Relaxed surfaces of BiS2Ag (P63mc)

Miller indices refer to the conventional cell with roughly a = 4.1 Å, c = 13.7 Å. A slab's termination, or an adsorbate's site, needn't be the most stable one. Unless it was free, the lattice is the bulk crystal's, which may come from another functional.

A (10-10) slab (6 Ag, 6 Bi and 12 S atoms), relaxed in r2SCAN with the first 12 atoms held:
24
Lattice="4.0762 0 0 0 13.701 0 0 0 25.0503" pbc="T T F"
S 2.038 1.455 10.76
Ag 2.038 3.934 10.76
S 2.038 8.305 10.76
Ag 2.038 10.784 10.76
Bi 0 0 11.937
S 0 5.125 11.937
Bi 2.038 6.851 13.114
S 2.038 11.975 13.114
S 0 1.455 14.29
Ag 0 3.934 14.29
S 0 8.305 14.29
Ag 0 10.784 14.29
S 0 1.446 7.396
Ag 0 3.667 8.363
Bi 2.038 0.11 8.465
S 2.038 5.198 8.47
Bi 0 6.743 9.713
S 0 12.01 9.805
S 2.038 5.159 15.245
Bi 2.038 13.593 15.337
Bi 0 6.96 16.585
S 0 12.048 16.58
Ag 2.038 10.518 16.687
S 2.038 8.297 17.654

A (10-10) slab with O added as an adsorbate (12 Ag, 12 Bi, 1 O and 24 S atoms), relaxed in r2SCAN with the first 36 atoms held:
49
Lattice="8.1524 0 0 0 13.701 0 0 0 25.0503" pbc="T T F"
S 0 1.446 6.146
S 4.076 1.446 6.146
Ag 0 3.667 7.113
Ag 4.076 3.667 7.113
Bi 2.038 0.11 7.215
Bi 6.114 0.11 7.215
S 2.038 5.198 7.22
S 6.114 5.198 7.22
Bi 0 6.743 8.463
Bi 4.076 6.743 8.463
S 0 12.01 8.555
S 4.076 12.01 8.555
S 2.038 1.455 9.51
S 6.114 1.455 9.51
Ag 2.038 3.934 9.51
Ag 6.114 3.934 9.51
S 2.038 8.305 9.51
S 6.114 8.305 9.51
Ag 2.038 10.784 9.51
Ag 6.114 10.784 9.51
Bi 0 0 10.687
Bi 4.076 0 10.687
S 0 5.125 10.687
S 4.076 5.125 10.687
Bi 2.038 6.851 11.864
Bi 6.114 6.851 11.864
S 2.038 11.975 11.864
S 6.114 11.975 11.864
S 0 1.455 13.04
S 4.076 1.455 13.04
Ag 0 3.934 13.04
Ag 4.076 3.934 13.04
S 0 8.305 13.04
S 4.076 8.305 13.04
Ag 0 10.784 13.04
Ag 4.076 10.784 13.04
S 6.099 5.108 13.982
S 2.035 5.18 14
Bi 1.934 13.609 14.082
Bi 5.998 13.594 14.095
Bi 8.009 6.812 15.293
S 0.035 12.045 15.344
S 4.135 12.051 15.325
Bi 4.111 6.977 15.375
Ag 1.998 10.541 15.441
Ag 6.142 10.499 15.4
S 6.11 8.277 16.385
S 2.53 8.576 16.72
O 1.211 7.644 16.828

A (10-10) slab with O added as an adsorbate (12 Ag, 12 Bi, 1 O and 24 S atoms), relaxed in r2SCAN with the first 36 atoms held:
49
Lattice="8.1524 0 0 0 13.701 0 0 0 25.0503" pbc="T T F"
S 0 1.446 6.146
S 4.076 1.446 6.146
Ag 0 3.667 7.113
Ag 4.076 3.667 7.113
Bi 2.038 0.11 7.215
Bi 6.114 0.11 7.215
S 2.038 5.198 7.22
S 6.114 5.198 7.22
Bi 0 6.743 8.463
Bi 4.076 6.743 8.463
S 0 12.01 8.555
S 4.076 12.01 8.555
S 2.038 1.455 9.51
S 6.114 1.455 9.51
Ag 2.038 3.934 9.51
Ag 6.114 3.934 9.51
S 2.038 8.305 9.51
S 6.114 8.305 9.51
Ag 2.038 10.784 9.51
Ag 6.114 10.784 9.51
Bi 0 0 10.687
Bi 4.076 0 10.687
S 0 5.125 10.687
S 4.076 5.125 10.687
Bi 2.038 6.851 11.864
Bi 6.114 6.851 11.864
S 2.038 11.975 11.864
S 6.114 11.975 11.864
S 0 1.455 13.04
S 4.076 1.455 13.04
Ag 0 3.934 13.04
Ag 4.076 3.934 13.04
S 0 8.305 13.04
S 4.076 8.305 13.04
Ag 0 10.784 13.04
Ag 4.076 10.784 13.04
S 2.033 5.137 13.986
S 6.121 5.138 13.986
Bi 2.006 13.632 14.105
Bi 6.12 13.638 14.094
Bi 0.001 6.936 15.316
Bi 4.078 6.904 15.33
O 0.007 13.127 15.342
S 4.076 12.185 15.435
S 0.001 11.454 15.499
Ag 2.318 10.466 15.57
Ag 5.837 10.471 15.573
S 2.06 8.211 16.443
S 6.095 8.214 16.44

A (10-10) slab with O added as an adsorbate (12 Ag, 12 Bi, 1 O and 24 S atoms), relaxed in r2SCAN with the first 36 atoms held:
49
Lattice="8.1524 0 0 0 13.701 0 0 0 25.0503" pbc="T T F"
S 0 1.446 6.146
S 4.076 1.446 6.146
Ag 0 3.667 7.113
Ag 4.076 3.667 7.113
Bi 2.038 0.11 7.215
Bi 6.114 0.11 7.215
S 2.038 5.198 7.22
S 6.114 5.198 7.22
Bi 0 6.743 8.463
Bi 4.076 6.743 8.463
S 0 12.01 8.555
S 4.076 12.01 8.555
S 2.038 1.455 9.51
S 6.114 1.455 9.51
Ag 2.038 3.934 9.51
Ag 6.114 3.934 9.51
S 2.038 8.305 9.51
S 6.114 8.305 9.51
Ag 2.038 10.784 9.51
Ag 6.114 10.784 9.51
Bi 0 0 10.687
Bi 4.076 0 10.687
S 0 5.125 10.687
S 4.076 5.125 10.687
Bi 2.038 6.851 11.864
Bi 6.114 6.851 11.864
S 2.038 11.975 11.864
S 6.114 11.975 11.864
S 0 1.455 13.04
S 4.076 1.455 13.04
Ag 0 3.934 13.04
Ag 4.076 3.934 13.04
S 0 8.305 13.04
S 4.076 8.305 13.04
Ag 0 10.784 13.04
Ag 4.076 10.784 13.04
S 2.058 4.892 13.844
S 6.052 5.209 14.046
Bi 1.922 13.605 14.088
Bi 5.996 13.61 14.079
O 2.33 5.8 15.157
S 0.021 12.084 15.319
S 4.12 12.067 15.336
Bi 4.239 7.134 15.472
Bi 0.139 7.155 15.506
Ag 2.013 10.604 15.482
Ag 6.079 10.558 15.528
S 2.127 8.471 16.575
S 6.403 8.461 16.659

A (10-10) slab with O added as an adsorbate (12 Ag, 12 Bi, 1 O and 24 S atoms), relaxed in r2SCAN with the first 36 atoms held:
49
Lattice="8.1524 0 0 0 13.701 0 0 0 25.0503" pbc="T T F"
S 0 1.446 6.146
S 4.076 1.446 6.146
Ag 0 3.667 7.113
Ag 4.076 3.667 7.113
Bi 2.038 0.11 7.215
Bi 6.114 0.11 7.215
S 2.038 5.198 7.22
S 6.114 5.198 7.22
Bi 0 6.743 8.463
Bi 4.076 6.743 8.463
S 0 12.01 8.555
S 4.076 12.01 8.555
S 2.038 1.455 9.51
S 6.114 1.455 9.51
Ag 2.038 3.934 9.51
Ag 6.114 3.934 9.51
S 2.038 8.305 9.51
S 6.114 8.305 9.51
Ag 2.038 10.784 9.51
Ag 6.114 10.784 9.51
Bi 0 0 10.687
Bi 4.076 0 10.687
S 0 5.125 10.687
S 4.076 5.125 10.687
Bi 2.038 6.851 11.864
Bi 6.114 6.851 11.864
S 2.038 11.975 11.864
S 6.114 11.975 11.864
S 0 1.455 13.04
S 4.076 1.455 13.04
Ag 0 3.934 13.04
Ag 4.076 3.934 13.04
S 0 8.305 13.04
S 4.076 8.305 13.04
Ag 0 10.784 13.04
Ag 4.076 10.784 13.04
S 2.025 5.145 14.009
S 6.105 5.152 14.003
Bi 6.174 13.601 14.131
Bi 2.096 13.662 14.081
Bi 0.015 6.936 15.309
Bi 4.07 6.887 15.322
S 7.712 11.687 15.331
S 4.153 12.219 15.361
O 0.997 12.385 15.721
Ag 2.481 10.451 15.799
Ag 5.396 10.238 15.886
S 2.022 8.224 16.469
S 6.094 8.088 16.579

A (10-10) slab with O added as an adsorbate (12 Ag, 12 Bi, 1 O and 24 S atoms), relaxed in r2SCAN with the first 36 atoms held:
49
Lattice="8.1524 0 0 0 13.701 0 0 0 25.0503" pbc="T T F"
S 0 1.446 6.146
S 4.076 1.446 6.146
Ag 0 3.667 7.113
Ag 4.076 3.667 7.113
Bi 2.038 0.11 7.215
Bi 6.114 0.11 7.215
S 2.038 5.198 7.22
S 6.114 5.198 7.22
Bi 0 6.743 8.463
Bi 4.076 6.743 8.463
S 0 12.01 8.555
S 4.076 12.01 8.555
S 2.038 1.455 9.51
S 6.114 1.455 9.51
Ag 2.038 3.934 9.51
Ag 6.114 3.934 9.51
S 2.038 8.305 9.51
S 6.114 8.305 9.51
Ag 2.038 10.784 9.51
Ag 6.114 10.784 9.51
Bi 0 0 10.687
Bi 4.076 0 10.687
S 0 5.125 10.687
S 4.076 5.125 10.687
Bi 2.038 6.851 11.864
Bi 6.114 6.851 11.864
S 2.038 11.975 11.864
S 6.114 11.975 11.864
S 0 1.455 13.04
S 4.076 1.455 13.04
Ag 0 3.934 13.04
Ag 4.076 3.934 13.04
S 0 8.305 13.04
S 4.076 8.305 13.04
Ag 0 10.784 13.04
Ag 4.076 10.784 13.04
S 6.118 5.117 13.978
S 2.04 5.151 14.005
Bi 2.034 13.559 14.088
Bi 6.109 13.624 14.068
Bi 4.125 6.896 15.324
Bi 8.091 6.905 15.328
S 4.118 12.054 15.321
S 8.112 12.053 15.322
Ag 6.113 10.476 15.411
Ag 2.034 10.936 16.04
S 6.109 8.27 16.416
S 2.042 7.818 16.838
O 2.065 9.244 17.436

A (10-10) slab (12 Ag, 12 Bi and 24 S atoms), relaxed in r2SCAN with the first 36 atoms held:
48
Lattice="8.1524 0 0 0 13.701 0 0 0 25.0503" pbc="T T F"
S 0 1.446 6.146
S 4.076 1.446 6.146
Ag 0 3.667 7.113
Ag 4.076 3.667 7.113
Bi 2.038 0.11 7.215
Bi 6.114 0.11 7.215
S 2.038 5.198 7.22
S 6.114 5.198 7.22
Bi 0 6.743 8.463
Bi 4.076 6.743 8.463
S 0 12.01 8.555
S 4.076 12.01 8.555
S 2.038 1.455 9.51
S 6.114 1.455 9.51
Ag 2.038 3.934 9.51
Ag 6.114 3.934 9.51
S 2.038 8.305 9.51
S 6.114 8.305 9.51
Ag 2.038 10.784 9.51
Ag 6.114 10.784 9.51
Bi 0 0 10.687
Bi 4.076 0 10.687
S 0 5.125 10.687
S 4.076 5.125 10.687
Bi 2.038 6.851 11.864
Bi 6.114 6.851 11.864
S 2.038 11.975 11.864
S 6.114 11.975 11.864
S 0 1.455 13.04
S 4.076 1.455 13.04
Ag 0 3.934 13.04
Ag 4.076 3.934 13.04
S 0 8.305 13.04
S 4.076 8.305 13.04
Ag 0 10.784 13.04
Ag 4.076 10.784 13.04
S 2.047 5.157 13.995
S 6.124 5.156 13.996
Bi 1.957 13.591 14.089
Bi 6.034 13.596 14.087
Bi 4.072 6.958 15.334
Bi 8.147 6.957 15.334
S 0.021 12.045 15.335
S 4.096 12.047 15.336
Ag 2.034 10.515 15.444
Ag 6.106 10.514 15.437
S 2.044 8.292 16.404
S 6.118 8.294 16.404

A (10-10) slab with S added as an adsorbate (12 Ag, 12 Bi and 25 S atoms), relaxed in r2SCAN with the first 36 atoms held:
49
Lattice="8.1524 0 0 0 13.701 0 0 0 25.0503" pbc="T T F"
S 0 1.446 6.146
S 4.076 1.446 6.146
Ag 0 3.667 7.113
Ag 4.076 3.667 7.113
Bi 2.038 0.11 7.215
Bi 6.114 0.11 7.215
S 2.038 5.198 7.22
S 6.114 5.198 7.22
Bi 0 6.743 8.463
Bi 4.076 6.743 8.463
S 0 12.01 8.555
S 4.076 12.01 8.555
S 2.038 1.455 9.51
S 6.114 1.455 9.51
Ag 2.038 3.934 9.51
Ag 6.114 3.934 9.51
S 2.038 8.305 9.51
S 6.114 8.305 9.51
Ag 2.038 10.784 9.51
Ag 6.114 10.784 9.51
Bi 0 0 10.687
Bi 4.076 0 10.687
S 0 5.125 10.687
S 4.076 5.125 10.687
Bi 2.038 6.851 11.864
Bi 6.114 6.851 11.864
S 2.038 11.975 11.864
S 6.114 11.975 11.864
S 0 1.455 13.04
S 4.076 1.455 13.04
Ag 0 3.934 13.04
Ag 4.076 3.934 13.04
S 0 8.305 13.04
S 4.076 8.305 13.04
Ag 0 10.784 13.04
Ag 4.076 10.784 13.04
S 2.025 5.166 14.014
S 6.108 5.164 14.011
Bi 2.007 -0.001 14.172
Bi 6.147 13.669 14.206
Bi 4.117 6.945 15.327
Bi 0.046 6.974 15.315
S 8.128 11.761 15.499
Ag 2.497 10.579 15.612
Ag 5.551 10.538 15.669
S 4.07 12.445 15.684
S 0.004 13.696 16.303
S 2.055 8.334 16.361
S 6.123 8.323 16.374

A (10-10) slab with S added as an adsorbate (12 Ag, 12 Bi and 25 S atoms), relaxed in r2SCAN with the first 36 atoms held:
49
Lattice="8.1524 0 0 0 13.701 0 0 0 25.0503" pbc="T T F"
S 0 1.446 6.146
S 4.076 1.446 6.146
Ag 0 3.667 7.113
Ag 4.076 3.667 7.113
Bi 2.038 0.11 7.215
Bi 6.114 0.11 7.215
S 2.038 5.198 7.22
S 6.114 5.198 7.22
Bi 0 6.743 8.463
Bi 4.076 6.743 8.463
S 0 12.01 8.555
S 4.076 12.01 8.555
S 2.038 1.455 9.51
S 6.114 1.455 9.51
Ag 2.038 3.934 9.51
Ag 6.114 3.934 9.51
S 2.038 8.305 9.51
S 6.114 8.305 9.51
Ag 2.038 10.784 9.51
Ag 6.114 10.784 9.51
Bi 0 0 10.687
Bi 4.076 0 10.687
S 0 5.125 10.687
S 4.076 5.125 10.687
Bi 2.038 6.851 11.864
Bi 6.114 6.851 11.864
S 2.038 11.975 11.864
S 6.114 11.975 11.864
S 0 1.455 13.04
S 4.076 1.455 13.04
Ag 0 3.934 13.04
Ag 4.076 3.934 13.04
S 0 8.305 13.04
S 4.076 8.305 13.04
Ag 0 10.784 13.04
Ag 4.076 10.784 13.04
S 2.031 5.14 13.992
S 6.107 5.167 14.089
Bi 2.055 13.568 14.083
Bi 6.126 13.614 14.064
S 4.097 12.031 15.345
S 8.096 12.058 15.347
Bi 0.037 6.804 15.447
Bi 4.194 6.852 15.368
Ag 6.115 10.417 15.401
Ag 2.003 10.797 15.904
S 2.088 8.386 16.206
S 6.135 8.221 16.467
S 1.825 6.897 17.64

A (10-10) slab with S added as an adsorbate (12 Ag, 12 Bi and 25 S atoms), relaxed in r2SCAN with the first 36 atoms held:
49
Lattice="8.1524 0 0 0 13.701 0 0 0 25.0503" pbc="T T F"
S 0 1.446 6.146
S 4.076 1.446 6.146
Ag 0 3.667 7.113
Ag 4.076 3.667 7.113
Bi 2.038 0.11 7.215
Bi 6.114 0.11 7.215
S 2.038 5.198 7.22
S 6.114 5.198 7.22
Bi 0 6.743 8.463
Bi 4.076 6.743 8.463
S 0 12.01 8.555
S 4.076 12.01 8.555
S 2.038 1.455 9.51
S 6.114 1.455 9.51
Ag 2.038 3.934 9.51
Ag 6.114 3.934 9.51
S 2.038 8.305 9.51
S 6.114 8.305 9.51
Ag 2.038 10.784 9.51
Ag 6.114 10.784 9.51
Bi 0 0 10.687
Bi 4.076 0 10.687
S 0 5.125 10.687
S 4.076 5.125 10.687
Bi 2.038 6.851 11.864
Bi 6.114 6.851 11.864
S 2.038 11.975 11.864
S 6.114 11.975 11.864
S 0 1.455 13.04
S 4.076 1.455 13.04
Ag 0 3.934 13.04
Ag 4.076 3.934 13.04
S 0 8.305 13.04
S 4.076 8.305 13.04
Ag 0 10.784 13.04
Ag 4.076 10.784 13.04
S 2.02 5.153 14.013
S 6.111 5.161 14.003
Bi 6.112 13.608 14.131
Bi 2.062 13.67 14.081
Bi 4.082 6.899 15.328
Bi 0.04 6.972 15.33
S 7.619 11.638 15.347
S 4.103 12.19 15.277
Ag 5.335 10.233 15.899
Ag 2.295 10.647 16.276
S 2.058 8.265 16.458
S 0.825 12.716 16.518
S 6.085 8.1 16.59

A (10-10) slab with S added as an adsorbate (12 Ag, 12 Bi and 25 S atoms), relaxed in r2SCAN with the first 36 atoms held:
49
Lattice="8.1524 0 0 0 13.701 0 0 0 25.0503" pbc="T T F"
S 0 1.446 6.146
S 4.076 1.446 6.146
Ag 0 3.667 7.113
Ag 4.076 3.667 7.113
Bi 2.038 0.11 7.215
Bi 6.114 0.11 7.215
S 2.038 5.198 7.22
S 6.114 5.198 7.22
Bi 0 6.743 8.463
Bi 4.076 6.743 8.463
S 0 12.01 8.555
S 4.076 12.01 8.555
S 2.038 1.455 9.51
S 6.114 1.455 9.51
Ag 2.038 3.934 9.51
Ag 6.114 3.934 9.51
S 2.038 8.305 9.51
S 6.114 8.305 9.51
Ag 2.038 10.784 9.51
Ag 6.114 10.784 9.51
Bi 0 0 10.687
Bi 4.076 0 10.687
S 0 5.125 10.687
S 4.076 5.125 10.687
Bi 2.038 6.851 11.864
Bi 6.114 6.851 11.864
S 2.038 11.975 11.864
S 6.114 11.975 11.864
S 0 1.455 13.04
S 4.076 1.455 13.04
Ag 0 3.934 13.04
Ag 4.076 3.934 13.04
S 0 8.305 13.04
S 4.076 8.305 13.04
Ag 0 10.784 13.04
Ag 4.076 10.784 13.04
S 6.112 5.143 13.984
S 2.04 4.956 14.098
Bi 2.038 13.617 14.084
Bi 6.113 13.554 14.109
Ag 2.038 10.54 15.323
S 4.114 12.028 15.33
S 8.116 12.032 15.329
Bi 4.038 6.902 15.449
Bi 0.034 6.911 15.451
Ag 6.118 10.418 15.525
S 2.061 4.746 16.167
S 2.036 8.373 16.396
S 6.119 8.191 16.533

A (10-10) slab with S added as an adsorbate (12 Ag, 12 Bi and 25 S atoms), relaxed in r2SCAN with the first 36 atoms held:
49
Lattice="8.1524 0 0 0 13.701 0 0 0 25.0503" pbc="T T F"
S 0 1.446 6.146
S 4.076 1.446 6.146
Ag 0 3.667 7.113
Ag 4.076 3.667 7.113
Bi 2.038 0.11 7.215
Bi 6.114 0.11 7.215
S 2.038 5.198 7.22
S 6.114 5.198 7.22
Bi 0 6.743 8.463
Bi 4.076 6.743 8.463
S 0 12.01 8.555
S 4.076 12.01 8.555
S 2.038 1.455 9.51
S 6.114 1.455 9.51
Ag 2.038 3.934 9.51
Ag 6.114 3.934 9.51
S 2.038 8.305 9.51
S 6.114 8.305 9.51
Ag 2.038 10.784 9.51
Ag 6.114 10.784 9.51
Bi 0 0 10.687
Bi 4.076 0 10.687
S 0 5.125 10.687
S 4.076 5.125 10.687
Bi 2.038 6.851 11.864
Bi 6.114 6.851 11.864
S 2.038 11.975 11.864
S 6.114 11.975 11.864
S 0 1.455 13.04
S 4.076 1.455 13.04
Ag 0 3.934 13.04
Ag 4.076 3.934 13.04
S 0 8.305 13.04
S 4.076 8.305 13.04
Ag 0 10.784 13.04
Ag 4.076 10.784 13.04
S 2.049 5.142 13.986
S 6.105 5.143 13.987
Bi 1.979 13.649 14.114
Bi 6.158 13.655 14.114
S 4.074 12.094 15.096
Bi 0.005 6.929 15.343
Bi 4.081 6.971 15.35
S -0.001 11.999 15.356
Ag 1.796 10.595 16.401
Ag 6.352 10.598 16.423
S 2.016 8.172 16.523
S 6.146 8.17 16.519
S 4.082 11.697 17.129

A (10-10) slab (12 Ag, 12 Bi and 24 S atoms), relaxed in HSE06+D4 with the first 36 atoms held:
48
Lattice="8.1524 0 0 0 13.701 0 0 0 25.0503" pbc="T T F"
S 0 1.446 6.146
S 4.076 1.446 6.146
Ag 0 3.667 7.113
Ag 4.076 3.667 7.113
Bi 2.038 0.11 7.215
Bi 6.114 0.11 7.215
S 2.038 5.198 7.22
S 6.114 5.198 7.22
Bi 0 6.743 8.463
Bi 4.076 6.743 8.463
S 0 12.01 8.555
S 4.076 12.01 8.555
S 2.038 1.455 9.51
S 6.114 1.455 9.51
Ag 2.038 3.934 9.51
Ag 6.114 3.934 9.51
S 2.038 8.305 9.51
S 6.114 8.305 9.51
Ag 2.038 10.784 9.51
Ag 6.114 10.784 9.51
Bi 0 0 10.687
Bi 4.076 0 10.687
S 0 5.125 10.687
S 4.076 5.125 10.687
Bi 2.038 6.851 11.864
Bi 6.114 6.851 11.864
S 2.038 11.975 11.864
S 6.114 11.975 11.864
S 0 1.455 13.04
S 4.076 1.455 13.04
Ag 0 3.934 13.04
Ag 4.076 3.934 13.04
S 0 8.305 13.04
S 4.076 8.305 13.04
Ag 0 10.784 13.04
Ag 4.076 10.784 13.04
S 2.038 5.186 13.961
S 6.114 5.186 13.961
Bi 2.038 13.591 14.036
Bi 6.114 13.591 14.036
Bi 0 6.968 15.29
Bi 4.076 6.968 15.29
S 0 12.075 15.282
S 4.076 12.075 15.282
Ag 2.038 10.539 15.427
Ag 6.114 10.539 15.427
S 2.038 8.294 16.325
S 6.114 8.294 16.325

A (10-10) slab with O added as an adsorbate (12 Ag, 12 Bi, 1 O and 24 S atoms), relaxed in HSE06+D4 with the first 36 atoms held:
49
Lattice="8.1524 0 0 0 13.701 0 0 0 25.0503" pbc="T T F"
S 0 1.446 6.146
S 4.076 1.446 6.146
Ag 0 3.667 7.113
Ag 4.076 3.667 7.113
Bi 2.038 0.11 7.215
Bi 6.114 0.11 7.215
S 2.038 5.198 7.22
S 6.114 5.198 7.22
Bi 0 6.743 8.463
Bi 4.076 6.743 8.463
S 0 12.01 8.555
S 4.076 12.01 8.555
S 2.038 1.455 9.51
S 6.114 1.455 9.51
Ag 2.038 3.934 9.51
Ag 6.114 3.934 9.51
S 2.038 8.305 9.51
S 6.114 8.305 9.51
Ag 2.038 10.784 9.51
Ag 6.114 10.784 9.51
Bi 0 0 10.687
Bi 4.076 0 10.687
S 0 5.125 10.687
S 4.076 5.125 10.687
Bi 2.038 6.851 11.864
Bi 6.114 6.851 11.864
S 2.038 11.975 11.864
S 6.114 11.975 11.864
S 0 1.455 13.04
S 4.076 1.455 13.04
Ag 0 3.934 13.04
Ag 4.076 3.934 13.04
S 0 8.305 13.04
S 4.076 8.305 13.04
Ag 0 10.784 13.04
Ag 4.076 10.784 13.04
S 6.1 5.128 13.938
S 2.034 5.207 13.968
Bi 1.904 13.604 14.029
Bi 5.971 13.59 14.043
Bi 8.013 6.814 15.246
Bi 4.124 6.987 15.324
S 0.052 12.06 15.295
S 4.15 12.075 15.281
Ag 6.138 10.527 15.412
Ag 2.009 10.572 15.441
S 6.117 8.275 16.312
O 1.235 7.647 16.723
S 2.552 8.572 16.651

A (10-10) slab with S added as an adsorbate (12 Ag, 12 Bi and 25 S atoms), relaxed in HSE06+D4 with the first 36 atoms held:
49
Lattice="8.1524 0 0 0 13.701 0 0 0 25.0503" pbc="T T F"
S 0 1.446 6.146
S 4.076 1.446 6.146
Ag 0 3.667 7.113
Ag 4.076 3.667 7.113
Bi 2.038 0.11 7.215
Bi 6.114 0.11 7.215
S 2.038 5.198 7.22
S 6.114 5.198 7.22
Bi 0 6.743 8.463
Bi 4.076 6.743 8.463
S 0 12.01 8.555
S 4.076 12.01 8.555
S 2.038 1.455 9.51
S 6.114 1.455 9.51
Ag 2.038 3.934 9.51
Ag 6.114 3.934 9.51
S 2.038 8.305 9.51
S 6.114 8.305 9.51
Ag 2.038 10.784 9.51
Ag 6.114 10.784 9.51
Bi 0 0 10.687
Bi 4.076 0 10.687
S 0 5.125 10.687
S 4.076 5.125 10.687
Bi 2.038 6.851 11.864
Bi 6.114 6.851 11.864
S 2.038 11.975 11.864
S 6.114 11.975 11.864
S 0 1.455 13.04
S 4.076 1.455 13.04
Ag 0 3.934 13.04
Ag 4.076 3.934 13.04
S 0 8.305 13.04
S 4.076 8.305 13.04
Ag 0 10.784 13.04
Ag 4.076 10.784 13.04
S 2.033 5.176 13.966
S 6.114 5.177 13.965
Bi 2.034 13.673 14.1
Bi 6.156 13.667 14.115
Bi 4.082 6.931 15.278
Bi 0.008 6.95 15.279
S 4.063 12.212 15.375
S 8.13 11.782 15.471
Ag 2.285 10.524 15.591
Ag 5.826 10.516 15.603
S 8.15 0.026 16.225
S 2.044 8.255 16.34
S 6.115 8.252 16.343
